Relaxed structures from a DFT study of an O vacancy near the interface of SiO2 on the polar faces of 4H-SiC

They can include metastable forms and reference structures, such as a clean host or a free molecule. Learned potentials proposed many of the starting structures, and made any amorphous part.

A periodic cell (C91H8O62Si120, charge -2), relaxed in r2SCAN:
281
Lattice="11.0972 0 0 -0.4268 11.089 0 -0.8096 0.6209 25.9901" pbc="T T T"
C 4.088 4.646 0.473
C 4.985 1.643 0.601
C 3.195 7.643 0.607
C 10.889 0.124 0.749
C 7.992 1.063 0.734
C 1.924 2.397 0.734
C 0.998 5.314 0.716
C 6.186 6.875 0.677
C 8.306 9.048 0.677
C 5.343 9.827 0.748
C 2.356 10.582 0.731
C 10.042 3.07 0.769
C 7.06 3.909 0.765
C 9.204 6.082 0.803
C 0.213 8.303 0.789
Si 3.671 2.906 1.205
Si 2.788 5.865 1.155
Si 6.621 2.196 1.345
Si 5.757 5.141 1.285
Si 7.877 7.34 1.34
Si 4.905 8.097 1.318
Si 1.924 8.838 1.325
Si 7.066 10.337 1.265
Si 4.073 11.06 1.334
Si 1.493 0.68 1.369
Si 0.636 3.584 1.375
Si 8.763 4.332 1.379
Si -0.202 6.6 1.427
Si 10.012 9.514 1.369
Si 9.674 1.379 1.488
C 3.642 2.901 3.143
C 2.772 5.846 3.107
C 1.493 0.67 3.247
C 6.612 2.158 3.224
C 0.639 3.614 3.247
C 5.745 5.119 3.182
C 7.893 7.326 3.221
C 4.897 8.082 3.198
C 1.926 8.81 3.213
C 10.019 9.531 3.249
C 7.055 10.313 3.179
C 4.06 11.045 3.216
C 9.622 1.397 3.32
C 8.755 4.36 3.251
C -0.206 6.581 3.275
Si 6.193 0.429 3.848
Si 3.205 1.179 3.842
Si 5.327 3.389 3.824
Si 2.357 4.125 3.809
Si 7.452 5.597 3.843
Si 4.465 6.347 3.803
Si 1.515 7.07 3.839
Si 6.605 8.575 3.824
Si 3.627 9.312 3.848
Si 0.231 1.897 3.9
Si 8.314 2.631 3.883
Si 10.467 4.846 3.879
Si 9.598 7.809 3.875
Si 0.64 10.028 3.867
Si 8.74 10.759 3.886
C 6.176 0.403 5.745
C 5.318 3.365 5.733
C 2.353 4.107 5.724
C 7.449 5.583 5.736
C 4.458 6.328 5.716
C 1.5 7.059 5.736
C 6.596 8.549 5.728
C 3.614 9.287 5.746
C 3.194 1.154 5.75
C 0.209 1.881 5.783
C 8.305 2.619 5.764
C 10.45 4.835 5.761
C 9.59 7.793 5.761
C 0.629 10.014 5.765
C 8.731 10.741 5.771
Si 1.491 0.655 6.395
Si 9.586 1.383 6.38
Si 6.594 2.126 6.372
Si 3.619 2.877 6.378
Si 0.649 3.615 6.374
Si 8.733 4.349 6.364
Si 5.736 5.098 6.352
Si 2.767 5.83 6.371
Si -0.208 6.566 6.365
Si 7.87 7.315 6.357
Si 4.891 8.053 6.363
Si 1.916 8.784 6.38
Si 10.017 9.519 6.39
Si 7.02 10.266 6.388
Si 4.044 11.01 6.381
C 8.735 4.356 8.249
C 5.732 5.111 8.242
C -0.208 6.581 8.247
C 7.868 7.329 8.24
C 1.485 0.667 8.291
C 9.582 1.391 8.259
C 6.586 2.125 8.262
C 3.619 2.885 8.286
C 0.648 3.624 8.258
C 2.764 5.839 8.278
C 4.891 8.063 8.265
C 1.913 8.794 8.278
C 10.016 9.535 8.28
C 7.019 10.276 8.286
C 4.039 11.019 8.286
Si 6.997 3.858 8.839
Si 9.167 6.111 8.832
Si 7.878 0.917 8.915
Si 4.887 1.65 8.94
Si 1.915 2.399 8.922
Si 10.042 3.109 8.854
Si 4.04 4.609 8.917
Si 1.057 5.345 8.907
Si 6.168 6.832 8.889
Si 3.193 7.564 8.914
Si 0.203 8.303 8.9
Si 8.301 9.046 8.903
Si 5.313 9.784 8.92
Si 2.336 10.522 8.916
Si -0.659 11.265 8.908
C 10.05 3.105 10.721
C 6.99 3.858 10.697
C 9.163 6.123 10.687
C 7.881 0.931 10.835
C 1.911 2.415 10.835
C 4.04 4.617 10.828
C 1.053 5.348 10.824
C 6.168 6.837 10.794
C 3.193 7.575 10.828
C 0.197 8.303 10.795
C 8.298 9.055 10.801
C 5.311 9.791 10.833
C 2.329 10.532 10.812
C -0.665 11.278 10.803
C 4.883 1.653 10.871
Si 8.733 4.362 11.125
Si 1.471 0.682 11.419
Si 5.772 5.095 11.402
Si -0.26 6.567 11.404
Si 7.885 7.306 11.397
Si 1.897 8.805 11.424
Si 10.014 9.547 11.402
Si 7.022 10.285 11.447
Si 9.594 1.432 11.46
Si 6.602 2.175 11.458
Si 3.606 2.905 11.502
Si 0.6 3.622 11.465
Si 2.765 5.847 11.456
Si 4.901 8.064 11.47
Si 4.021 11.003 11.484
C 8.73 4.335 12.855
C 1.469 0.671 13.284
C 5.807 5.077 13.289
C -0.292 6.531 13.307
C 7.894 7.269 13.299
C 1.871 8.791 13.307
C 10.009 9.558 13.28
C 7.013 10.277 13.346
C 9.577 1.449 13.445
C 6.611 2.176 13.398
C 0.556 3.618 13.424
C 2.772 5.853 13.369
C 4.908 8.051 13.425
C 4.011 10.976 13.417
C 3.572 2.916 13.476
Si 7.627 5.439 13.829
Si 9.59 7.812 13.85
Si 8.348 2.868 13.916
Si 10.192 4.792 13.877
Si 4.54 6.293 13.93
Si 1.409 7.066 13.903
Si 0.609 10.039 13.898
Si 8.722 10.777 13.944
Si 6.162 0.428 13.972
Si 3.152 1.144 13.974
Si 0.213 1.868 14.007
Si 5.336 3.409 13.966
Si 2.235 4.189 14.049
Si 6.653 8.521 13.973
Si 3.545 9.212 14.047
C 8.713 4.398 15.18
H 1.251 7.136 15.352
O 9.531 7.939 15.49
O 6.039 0.443 15.595
O 2.938 1.025 15.613
O 5.478 3.615 15.614
O 4.744 6.156 15.572
O 6.975 8.558 15.615
O 0.662 10.2 15.553
O 8.727 10.511 15.585
O 0.395 1.643 15.684
O 1.984 4.468 15.676
O 3.299 8.942 15.678
Si 8.477 8.995 16.137
Si 1.51 0.54 16.234
H 8.695 4.436 16.267
Si 5.148 4.907 16.529
Si 2.362 5.123 17.112
O 2.39 6.742 17.132
Si 3.036 8.238 17.129
Si 6.157 0.74 17.156
H 10.284 1.621 17.252
O 7.372 1.774 17.395
O 3.846 4.57 17.438
O 4.809 1.446 17.74
O 6.235 5.278 17.67
O 8.738 8.927 17.71
O 4.504 8.143 17.797
O 1.197 11.495 17.844
O 6.016 10.392 17.868
O 9.898 1.426 18.118
O 2.063 9.101 18.11
O 1.45 4.564 18.334
Si 8.494 2.102 18.509
O 8.659 3.723 18.611
Si 5.537 9.045 18.633
O 8.897 6.446 18.739
Si 8.362 7.968 18.949
Si 1.448 10.332 18.976
Si 4.484 2.215 19.134
O 6.749 8.062 19.055
O 2.917 2.579 19.289
Si 5.814 5.041 19.256
O 5.409 3.488 19.414
Si 8.63 5.052 19.541
Si 1.807 3.686 19.665
H 4.768 5.944 19.723
O 0.022 10.068 19.692
O 7.966 1.429 19.895
O 4.798 9.531 19.969
O 0.442 2.996 20.209
O 7.145 5.225 20.165
O 2.486 10.668 20.207
O 4.932 1.17 20.274
O 9.033 8.573 20.275
O 9.715 4.852 20.715
Si 4.058 10.766 20.678
Si 10.033 9.708 20.844
O 2.377 4.624 20.884
Si -0.597 3.571 21.337
O 9.116 10.954 21.349
Si 8.478 1.124 21.415
O 9.424 2.44 21.746
O 1.021 6.679 21.756
O -0.252 9.035 22.076
Si 1.61 5.225 22.192
O 4.662 10.696 22.183
O 0.366 4.192 22.512
Si 0.188 7.646 22.76
Si 5.798 11.62 22.951
O 9.954 6.816 23.198
O 2.523 5.48 23.5
O 5.327 1.634 23.72
O 1.163 7.923 24.023
O 8.855 4.471 24.077
O 4.173 3.724 24.183
O 3.95 8.208 24.246
O 6.332 10.761 24.203
O 2.728 1.579 24.306
O 9.753 2.034 24.306
O 5.088 6.025 24.269
O 6.673 8.308 24.251
O 2.393 10.122 24.288
O 8.811 10.351 24.331
O 0.056 11.327 24.299
Si 9.592 5.892 24.472
Si 3.703 5.185 24.592
Si 4.176 2.219 24.699
Si 5.336 7.541 24.808
Si 2.455 8.577 24.758
Si 7.377 9.701 24.817
Si 1.556 11.353 24.883
Si 9.684 11.643 24.888
Si 8.811 3.143 25.048
O 7.444 2.195 25.317
O -0.086 5.696 25.27
O 8.539 6.778 25.336
H 1.026 3.029 25.629
H 4.507 10.462 25.643
H 6.284 4.514 25.661
H -0.625 8.875 25.684

A periodic cell (C91H8O62Si120, charge -1, net moment 1 μB), relaxed in r2SCAN:
281
Lattice="11.0972 0 0 -0.4268 11.089 0 -0.8096 0.6209 25.9901" pbc="T T T"
C 4.087 4.642 0.477
C 4.983 1.639 0.605
C 3.193 7.636 0.608
C 7.992 1.056 0.733
C 1.921 2.391 0.735
C 0.994 5.309 0.715
C 6.184 6.87 0.678
C 8.304 9.043 0.678
C 5.341 9.822 0.748
C 2.355 10.575 0.732
C 10.887 0.12 0.751
C 10.041 3.064 0.772
C 7.059 3.903 0.766
C 9.203 6.078 0.805
C 0.21 8.298 0.789
Si 3.666 2.902 1.203
Si 2.783 5.86 1.154
Si 6.623 2.189 1.344
Si 5.758 5.138 1.281
Si 7.875 7.335 1.338
Si 4.903 8.092 1.314
Si 1.923 8.831 1.323
Si 7.064 10.332 1.26
Si 4.072 11.055 1.333
Si 1.493 0.673 1.367
Si 0.635 3.582 1.372
Si 8.762 4.328 1.381
Si -0.203 6.596 1.425
Si 10.01 9.51 1.365
Si 9.671 1.374 1.487
C 3.643 2.9 3.142
C 2.771 5.846 3.109
C 1.493 0.67 3.246
C 6.613 2.157 3.226
C 0.64 3.613 3.248
C 5.747 5.118 3.182
C 7.893 7.325 3.221
C 4.897 8.08 3.198
C 1.926 8.81 3.214
C 10.019 9.528 3.248
C 7.055 10.314 3.178
C 4.06 11.043 3.217
C 9.622 1.394 3.321
C 8.756 4.36 3.253
C -0.205 6.579 3.276
Si 6.193 0.431 3.848
Si 3.206 1.18 3.84
Si 5.328 3.39 3.825
Si 2.359 4.126 3.806
Si 7.454 5.598 3.843
Si 4.466 6.347 3.804
Si 1.516 7.072 3.837
Si 6.607 8.576 3.823
Si 3.627 9.313 3.848
Si 0.232 1.897 3.902
Si 8.316 2.633 3.882
Si 10.467 4.847 3.879
Si 9.599 7.809 3.875
Si 0.64 10.029 3.867
Si 8.742 10.757 3.886
C 6.18 0.412 5.745
C 3.197 1.165 5.749
C 5.322 3.375 5.734
C 2.356 4.118 5.723
C 7.452 5.591 5.737
C 4.463 6.338 5.716
C 1.504 7.069 5.736
C 6.6 8.559 5.727
C 3.618 9.298 5.747
C 0.213 1.891 5.784
C 8.308 2.627 5.764
C 10.454 4.844 5.761
C 9.594 7.802 5.762
C 0.632 10.023 5.765
C 8.734 10.75 5.771
Si 1.494 0.663 6.394
Si 9.589 1.391 6.379
Si 6.596 2.134 6.371
Si 3.623 2.886 6.377
Si 0.652 3.623 6.373
Si 8.737 4.357 6.365
Si 5.739 5.107 6.352
Si 2.771 5.839 6.371
Si -0.205 6.574 6.364
Si 7.873 7.323 6.356
Si 4.894 8.062 6.362
Si 1.919 8.793 6.38
Si 10.021 9.527 6.391
Si 7.024 10.274 6.388
Si 4.047 11.02 6.381
C 8.737 4.358 8.248
C 5.733 5.113 8.241
C -0.207 6.583 8.245
C 7.869 7.332 8.238
C 1.486 0.67 8.289
C 9.584 1.392 8.257
C 6.587 2.127 8.259
C 3.62 2.886 8.284
C 0.65 3.627 8.256
C 2.766 5.841 8.276
C 4.892 8.065 8.263
C 1.914 8.797 8.277
C 10.018 9.537 8.28
C 7.021 10.279 8.285
C 4.041 11.022 8.285
Si 6.998 3.86 8.837
Si 9.168 6.114 8.829
Si 7.88 0.919 8.914
Si 4.888 1.652 8.939
Si 1.915 2.401 8.922
Si 10.044 3.108 8.851
Si 4.04 4.61 8.916
Si 1.058 5.346 8.907
Si 6.168 6.833 8.888
Si 3.194 7.566 8.914
Si 0.204 8.303 8.9
Si 8.302 9.048 8.903
Si 5.314 9.785 8.92
Si 2.337 10.524 8.915
Si -0.658 11.267 8.907
C 10.05 3.099 10.717
C 6.986 3.854 10.694
C 9.162 6.121 10.682
C 7.879 0.926 10.832
C 1.909 2.412 10.835
C 4.039 4.613 10.828
C 1.052 5.345 10.823
C 6.166 6.833 10.791
C 3.193 7.571 10.826
C 0.195 8.299 10.795
C 8.296 9.05 10.802
C 5.31 9.787 10.831
C 2.327 10.528 10.81
C -0.666 11.276 10.803
C 4.881 1.652 10.873
Si 8.732 4.358 11.116
Si 1.471 0.679 11.419
Si 5.77 5.094 11.399
Si -0.259 6.564 11.402
Si 7.882 7.302 11.395
Si 1.896 8.802 11.425
Si 10.013 9.545 11.403
Si 7.02 10.282 11.447
Si 9.589 1.428 11.459
Si 6.604 2.169 11.457
Si 3.602 2.903 11.504
Si 0.602 3.621 11.463
Si 2.764 5.845 11.457
Si 4.9 8.062 11.47
Si 4.02 11 11.486
C 8.732 4.337 12.843
C 1.468 0.675 13.282
C 5.808 5.08 13.286
C -0.291 6.532 13.307
C 7.894 7.27 13.296
C 1.871 8.795 13.305
C 10.01 9.558 13.278
C 7.013 10.279 13.343
C 9.576 1.45 13.444
C 6.612 2.178 13.395
C 0.556 3.621 13.422
C 2.773 5.856 13.368
C 4.909 8.054 13.422
C 4.011 10.979 13.416
C 3.574 2.919 13.476
Si 7.629 5.438 13.818
Si 8.348 2.875 13.902
Si 10.19 4.792 13.868
Si 4.542 6.296 13.932
Si 1.412 7.07 13.904
Si 9.59 7.813 13.855
Si 0.61 10.042 13.899
Si 8.722 10.776 13.946
Si 6.161 0.429 13.973
Si 3.152 1.146 13.978
Si 0.214 1.87 14.013
Si 5.338 3.411 13.973
Si 6.653 8.524 13.973
Si 2.235 4.193 14.052
Si 3.544 9.214 14.051
C 8.712 4.402 15.169
H 1.253 7.143 15.351
O 9.531 7.94 15.491
O 6.043 0.447 15.593
O 2.937 1.028 15.613
O 5.486 3.622 15.614
O 4.754 6.159 15.569
O 6.976 8.558 15.612
O 0.661 10.205 15.551
O 8.726 10.511 15.584
O 0.398 1.647 15.684
O 1.97 4.479 15.672
O 3.297 8.941 15.676
Si 8.476 8.996 16.143
Si 1.511 0.542 16.24
H 8.693 4.439 16.256
Si 5.149 4.91 16.534
Si 2.356 5.126 17.114
O 2.389 6.745 17.127
Si 3.034 8.24 17.133
Si 6.161 0.739 17.16
H 10.296 1.634 17.278
O 7.379 1.771 17.391
O 3.84 4.567 17.427
O 4.812 1.444 17.742
O 6.232 5.282 17.673
O 8.736 8.926 17.713
O 4.503 8.144 17.795
O 1.194 11.497 17.846
O 6.019 10.388 17.863
O 9.898 1.423 18.132
O 2.059 9.104 18.107
O 1.447 4.564 18.334
Si 8.493 2.103 18.513
O 8.657 3.724 18.609
Si 5.536 9.044 18.634
O 8.897 6.445 18.74
Si 8.36 7.966 18.953
Si 1.445 10.333 18.98
Si 4.483 2.215 19.135
O 6.747 8.06 19.055
O 2.916 2.579 19.285
Si 5.814 5.043 19.262
O 5.407 3.489 19.411
Si 8.63 5.052 19.543
Si 1.805 3.684 19.665
H 4.765 5.944 19.726
O 0.019 10.069 19.695
O 7.959 1.43 19.898
O 4.797 9.534 19.968
O 0.441 2.993 20.211
O 7.146 5.225 20.168
O 2.484 10.667 20.209
O 4.929 1.172 20.278
O 9.03 8.572 20.278
O 9.715 4.85 20.715
Si 4.056 10.767 20.678
Si 10.03 9.708 20.845
O 2.375 4.622 20.885
Si -0.599 3.568 21.337
Si 8.476 1.124 21.414
O 9.112 10.952 21.354
O 9.422 2.438 21.75
O 1.02 6.678 21.758
O -0.256 9.035 22.08
Si 1.607 5.222 22.191
O 4.66 10.696 22.185
O 0.362 4.191 22.515
Si 0.184 7.645 22.758
Si 5.8 11.617 22.947
O 9.951 6.813 23.2
O 2.52 5.478 23.503
O 5.332 1.63 23.727
O 1.155 7.92 24.028
O 8.847 4.467 24.085
O 4.17 3.719 24.192
O 3.948 8.197 24.248
O 6.33 10.756 24.204
O 2.73 1.572 24.313
O 9.758 2.031 24.31
O 5.09 6.017 24.275
O 6.674 8.301 24.256
O 2.396 10.115 24.295
O 8.811 10.345 24.336
O 0.056 11.32 24.302
Si 9.59 5.888 24.47
Si 3.701 5.182 24.588
Si 4.178 2.212 24.697
Si 5.336 7.535 24.805
Si 2.453 8.568 24.753
Si 7.376 9.696 24.813
Si 1.556 11.345 24.881
Si 9.684 11.638 24.885
Si 8.812 3.138 25.047
O 7.448 2.183 25.322
O -0.089 5.687 25.273
O 8.539 6.772 25.341
H 1.022 3.022 25.63
H 4.505 10.456 25.643
H 6.281 4.508 25.662
H -0.626 8.871 25.684

A periodic cell (C91H8O62Si120), relaxed in r2SCAN:
281
Lattice="11.0972 0 0 -0.4268 11.089 0 -0.8096 0.6209 25.9901" pbc="T T T"
C 4.074 4.634 0.484
C 4.968 1.631 0.613
C 3.179 7.624 0.608
C 7.978 1.044 0.733
C 1.904 2.381 0.739
C 0.979 5.302 0.714
C 6.169 6.863 0.681
C 8.291 9.033 0.681
C 2.341 10.564 0.734
C 10.873 0.113 0.754
C 10.028 3.053 0.778
C 7.048 3.893 0.768
C 9.19 6.07 0.808
C 0.197 8.29 0.789
C 5.326 9.814 0.75
Si 3.649 2.893 1.205
Si 2.764 5.851 1.153
Si 6.614 2.177 1.343
Si 5.75 5.131 1.279
Si 7.862 7.326 1.339
Si 4.889 8.085 1.311
Si 1.91 8.821 1.325
Si 7.05 10.323 1.256
Si 4.058 11.045 1.336
Si 1.481 0.661 1.365
Si 0.622 3.578 1.371
Si 8.749 4.32 1.386
Si -0.215 6.587 1.424
Si 9.998 9.501 1.365
Si 9.652 1.365 1.487
C 3.633 2.896 3.142
C 2.759 5.842 3.11
C 1.481 0.668 3.246
C 6.605 2.153 3.228
C 0.63 3.608 3.249
C 5.736 5.113 3.181
C 7.882 7.322 3.222
C 4.886 8.074 3.198
C 1.914 8.807 3.216
C 10.009 9.521 3.247
C 7.043 10.312 3.178
C 4.048 11.036 3.22
C 9.613 1.387 3.321
C 8.745 4.356 3.256
C -0.214 6.572 3.277
Si 3.197 1.178 3.842
Si 5.318 3.387 3.832
Si 2.352 4.123 3.807
Si 7.445 5.596 3.845
Si 4.456 6.342 3.81
Si 1.505 7.072 3.839
Si 6.598 8.572 3.826
Si 6.18 0.429 3.851
Si 0.221 1.894 3.911
Si 8.308 2.632 3.884
Si 10.455 4.843 3.883
Si 9.588 7.805 3.879
Si 3.615 9.308 3.85
Si 0.628 10.026 3.869
Si 8.735 10.75 3.889
C 6.174 0.417 5.745
C 3.19 1.172 5.748
C 5.317 3.381 5.735
C 2.348 4.124 5.723
C 7.445 5.596 5.738
C 4.457 6.344 5.717
C 1.497 7.073 5.737
C 6.593 8.566 5.727
C 3.611 9.304 5.748
C 0.206 1.896 5.786
C 8.301 2.631 5.764
C 10.448 4.849 5.762
C 9.587 7.807 5.762
C 0.625 10.029 5.765
C 8.727 10.754 5.771
Si 1.486 0.668 6.398
Si 9.583 1.395 6.383
Si 6.588 2.137 6.374
Si 3.617 2.892 6.381
Si 0.644 3.628 6.377
Si 8.731 4.361 6.369
Si 5.732 5.111 6.356
Si 2.766 5.844 6.375
Si -0.213 6.578 6.367
Si 7.867 7.327 6.359
Si 4.887 8.067 6.366
Si 1.911 8.798 6.383
Si 10.014 9.531 6.395
Si 7.018 10.277 6.391
Si 4.04 11.026 6.385
C 8.729 4.358 8.246
C 5.724 5.112 8.241
C -0.214 6.583 8.244
C 7.86 7.333 8.236
C 1.479 0.67 8.289
C 9.576 1.392 8.256
C 6.579 2.128 8.258
C 3.612 2.886 8.282
C 0.643 3.628 8.256
C 2.758 5.842 8.276
C 4.884 8.065 8.263
C 1.906 8.798 8.276
C 10.01 9.536 8.28
C 7.012 10.28 8.285
C 4.033 11.021 8.284
Si 6.989 3.859 8.84
Si 9.16 6.115 8.829
Si 7.872 0.919 8.918
Si 4.88 1.652 8.942
Si 1.908 2.401 8.926
Si 10.036 3.107 8.853
Si 4.031 4.608 8.919
Si 1.05 5.347 8.911
Si 6.16 6.832 8.891
Si 3.185 7.567 8.918
Si 0.196 8.302 8.903
Si 8.294 9.047 8.906
Si 5.306 9.785 8.925
Si 2.33 10.523 8.918
Si -0.666 11.267 8.911
C 10.042 3.095 10.715
C 6.976 3.849 10.693
C 9.154 6.119 10.678
C 7.87 0.923 10.83
C 1.9 2.409 10.834
C 4.03 4.608 10.83
C 1.044 5.343 10.82
C 6.157 6.83 10.791
C 3.184 7.568 10.826
C 0.186 8.296 10.795
C 8.288 9.046 10.802
C 5.301 9.784 10.833
C 2.32 10.524 10.809
C -0.675 11.274 10.804
C 4.872 1.65 10.874
Si 8.724 4.355 11.113
Si 1.464 0.675 11.422
Si 5.762 5.093 11.401
Si -0.266 6.561 11.403
Si 7.873 7.299 11.396
Si 1.887 8.801 11.431
Si 10.005 9.544 11.407
Si 9.579 1.425 11.463
Si 6.597 2.165 11.461
Si 3.591 2.899 11.512
Si 0.594 3.622 11.462
Si 2.755 5.843 11.461
Si 4.89 8.061 11.474
Si 7.012 10.28 11.451
Si 4.012 10.998 11.493
C 8.724 4.338 12.838
C 1.463 0.676 13.277
C 5.801 5.08 13.286
C -0.299 6.532 13.305
C 7.887 7.27 13.293
C 1.862 8.798 13.308
C 10.002 9.558 13.278
C 7.007 10.278 13.342
C 9.571 1.45 13.441
C 6.606 2.178 13.396
C 0.55 3.626 13.411
C 2.768 5.857 13.368
C 4.901 8.053 13.422
C 4.005 10.98 13.423
C 3.567 2.917 13.481
Si 7.624 5.436 13.815
Si 8.346 2.877 13.898
Si 10.183 4.79 13.864
Si 4.535 6.296 13.937
Si 1.405 7.072 13.905
Si 9.583 7.813 13.858
Si 0.6 10.049 13.907
Si 6.157 0.429 13.978
Si 3.142 1.143 13.994
Si 0.211 1.876 14.013
Si 5.332 3.411 13.981
Si 6.646 8.523 13.974
Si 8.716 10.776 13.951
Si 2.227 4.193 14.051
Si 3.537 9.214 14.056
C 8.707 4.404 15.164
H 1.243 7.144 15.351
O 9.523 7.935 15.491
O 6.057 0.451 15.597
O 2.927 1.012 15.627
O 5.488 3.625 15.618
O 4.753 6.159 15.572
O 6.967 8.549 15.61
O 0.635 10.221 15.556
O 8.713 10.503 15.583
O 0.416 1.683 15.657
O 1.959 4.485 15.667
O 3.292 8.936 15.678
Si 8.466 8.991 16.144
Si 1.474 0.565 16.246
H 8.693 4.433 16.251
Si 5.144 4.911 16.542
Si 2.346 5.128 17.109
O 2.37 6.746 17.125
Si 3.017 8.239 17.136
Si 6.201 0.719 17.166
O 7.48 1.678 17.392
O 3.83 4.57 17.425
O 4.876 1.468 17.75
O 6.226 5.276 17.684
O 8.722 8.913 17.714
O 4.478 8.133 17.812
O 6.012 10.358 17.86
O 1.163 11.513 17.86
O 2.034 9.11 18.096
O 9.918 1.382 18.267
O 1.44 4.562 18.331
Si 8.499 2.076 18.574
O 8.659 3.699 18.63
Si 5.526 9.025 18.642
H -0.404 1.725 18.723
O 8.894 6.427 18.734
Si 8.349 7.945 18.949
Si 1.428 10.332 18.979
Si 4.496 2.217 19.14
O 6.736 8.035 19.056
O 2.92 2.575 19.267
Si 5.812 5.05 19.277
O 5.394 3.501 19.44
Si 8.629 5.04 19.546
Si 1.816 3.682 19.652
H 4.769 5.959 19.739
O 0.001 10.086 19.706
O 7.849 1.466 19.951
O 4.799 9.531 19.979
O 0.438 2.969 20.18
O 7.149 5.222 20.178
O 2.473 10.654 20.207
O 4.905 1.168 20.29
O 9.025 8.549 20.273
O 9.721 4.835 20.716
Si 4.044 10.759 20.68
Si 10.004 9.699 20.841
O 2.365 4.611 20.883
Si -0.601 3.547 21.329
O 9.062 10.934 21.338
Si 8.435 1.113 21.429
O 9.431 2.407 21.737
O 1.002 6.665 21.761
O -0.281 9.03 22.082
Si 1.597 5.212 22.187
O 4.641 10.691 22.193
O 0.366 4.16 22.504
Si 0.165 7.638 22.752
Si 5.785 11.605 22.954
O 9.935 6.802 23.201
O 2.506 5.471 23.504
O 5.323 1.621 23.744
O 1.136 7.912 24.027
O 8.828 4.458 24.092
O 4.151 3.709 24.203
O 3.933 8.181 24.25
O 6.307 10.742 24.217
O 2.716 1.562 24.323
O 9.751 2.026 24.311
O 5.079 6.003 24.284
O 6.665 8.287 24.262
O 2.386 10.104 24.303
O 8.796 10.338 24.342
O 0.043 11.307 24.306
Si 9.574 5.88 24.469
Si 3.686 5.174 24.586
Si 4.164 2.202 24.7
Si 2.437 8.554 24.747
Si 5.323 7.524 24.803
Si 7.36 9.686 24.813
Si 1.543 11.334 24.88
Si 9.671 11.63 24.883
Si 8.802 3.127 25.047
O 7.443 2.165 25.327
O -0.104 5.674 25.274
O 8.525 6.76 25.346
H 1.007 3.011 25.633
H 4.49 10.448 25.645
H 6.269 4.499 25.663
H -0.638 8.863 25.684
